Relaxed structures: Fm-3m VN(100) on Ccce AuSn4(010)

5 cells of VN(100) on 1 of AuSn4(010), with [031] along [001]; the film is strained by +0.8% and +0.5% in the plane and −0.1% along its normal. The learned potential PET-MAD placed the film on the substrate, for up to three pairs of terminations. DFT then relaxed up to 6 Å on each side of the interface, with the rest of the substrate held and the rest of the film rigid, and the same atoms of each slab alone.

The interface (4 Au, 30 N, 16 Sn and 30 V atoms), relaxed in r2SCAN+rVV10:
80
Lattice="6.5157 0 0 0 6.5326 0 0 0 35.84" pbc="T T F"
Au 6.513 6.525 6.799
Sn 4.656 1.823 7.184
Sn 1.808 1.851 7.24
Sn 1.854 4.696 7.179
Sn 4.698 4.671 7.244
Sn 1.076 1.083 10.045
Sn 5.443 5.458 10.046
Sn 4.334 2.194 10.076
Sn 2.18 4.349 10.077
Au 3.258 0 11.599
Au 0 3.266 11.599
Sn 5.483 1.077 13.104
Sn 2.214 2.162 13.114
Sn 4.31 4.378 13.126
Sn 1.025 5.465 13.124
Sn 1.991 0.83 15.837
Sn 5.646 1.985 15.904
Au 3.251 3.244 15.938
Sn 0.84 4.492 15.925
Sn 4.536 5.656 15.875
N 1.294 2.576 18.7
N 6.507 6.493 18.66
N 3.927 1.227 18.773
V 3.155 3.066 18.841
N 5.239 3.846 18.8
N 2.628 5.157 18.757
V 1.959 0.612 18.883
V 6.034 1.841 18.862
V 0.662 4.678 18.851
V 4.536 5.735 18.892
V 1.44 2.457 20.727
V 6.479 6.37 20.694
N 1.947 0.492 20.84
V 3.817 1.323 20.762
N 5.903 1.863 20.784
N 3.348 3.224 20.84
V 5.314 4.008 20.77
N 0.714 4.434 20.844
V 2.591 5.039 20.776
N 4.519 5.861 20.846
N 1.266 2.607 22.817
N 0.098 6.482 22.813
V 2.06 0.738 22.891
N 4.01 1.18 22.85
V 5.968 1.787 22.905
V 3.178 3.051 22.932
N 5.18 3.75 22.85
V 0.498 4.592 22.929
N 2.637 5.142 22.899
V 4.691 5.714 22.895
N 1.974 0.567 24.882
V 3.929 1.22 24.882
N 5.883 1.874 24.882
V 1.323 2.527 24.882
N 3.277 3.18 24.882
V 5.232 3.833 24.882
N 0.671 4.487 24.882
V 2.626 5.14 24.882
N 4.58 5.793 24.882
V 0.019 6.446 24.882
N 3.935 1.221 26.91
N 1.329 2.528 26.91
N 5.238 3.834 26.91
N 2.632 5.141 26.91
N 0.026 6.447 26.91
V 1.979 0.57 27.012
V 5.888 1.876 27.012
V 3.282 3.183 27.012
V 0.676 4.489 27.012
V 4.585 5.796 27.012
V 3.93 1.222 28.812
V 1.324 2.528 28.812
V 5.233 3.835 28.812
V 2.627 5.141 28.812
V 0.021 6.448 28.812
N 1.98 0.567 29.051
N 5.89 1.873 29.051
N 3.283 3.18 29.051
N 0.677 4.486 29.051
N 4.587 5.793 29.051

The strained slab of Fm-3m VN(100) alone (30 N and 30 V atoms), relaxed in r2SCAN+rVV10:
60
Lattice="6.5157 0 0 0 6.5326 0 0 0 24" pbc="T T F"
N 3.826 1.078 6.755
N 5.099 3.737 6.812
N 6.443 6.394 6.796
N 1.187 2.438 6.89
N 2.5 5.016 6.868
V 4.538 5.666 7.044
V 1.912 0.481 7.069
V 5.715 1.807 7.08
V 3.139 2.972 7.088
V 0.506 4.458 7.09
V 3.674 1.187 8.843
V 6.349 6.179 8.848
N 5.734 1.76 8.944
V 5.183 3.855 8.909
V 2.437 5.098 8.888
N 4.375 5.749 8.945
N 1.758 0.431 9.007
V 1.365 2.353 8.953
N 3.218 3.169 9.001
N 0.596 4.295 9.023
N 3.714 1.074 10.956
N 1.194 2.412 11.034
N 5.162 3.801 10.996
N 2.592 4.961 10.996
N 6.344 6.38 10.964
V 1.756 0.258 11.101
V 5.64 1.826 11.051
V 3.325 2.967 11.066
V 0.66 4.511 11.086
V 4.445 5.805 11.081
N 1.858 0.456 13.035
V 3.812 1.11 13.035
N 5.767 1.763 13.035
V 1.206 2.416 13.035
N 3.161 3.069 13.035
V 5.116 3.723 13.035
N 0.555 4.376 13.035
V 2.509 5.029 13.035
N 4.464 5.683 13.035
V 6.419 6.336 13.035
N 3.819 1.11 15.064
N 1.213 2.417 15.064
N 5.122 3.723 15.064
N 2.516 5.03 15.064
N 6.425 6.337 15.064
V 1.863 0.459 15.165
V 5.772 1.766 15.165
V 3.166 3.072 15.165
V 0.559 4.378 15.165
V 4.469 5.685 15.165
V 3.814 1.111 16.965
V 1.207 2.418 16.965
V 5.117 3.724 16.965
V 2.51 5.031 16.965
V 6.42 6.337 16.965
N 1.864 0.456 17.205
N 5.773 1.762 17.205
N 3.167 3.069 17.205
N 0.561 4.376 17.205
N 4.47 5.682 17.205
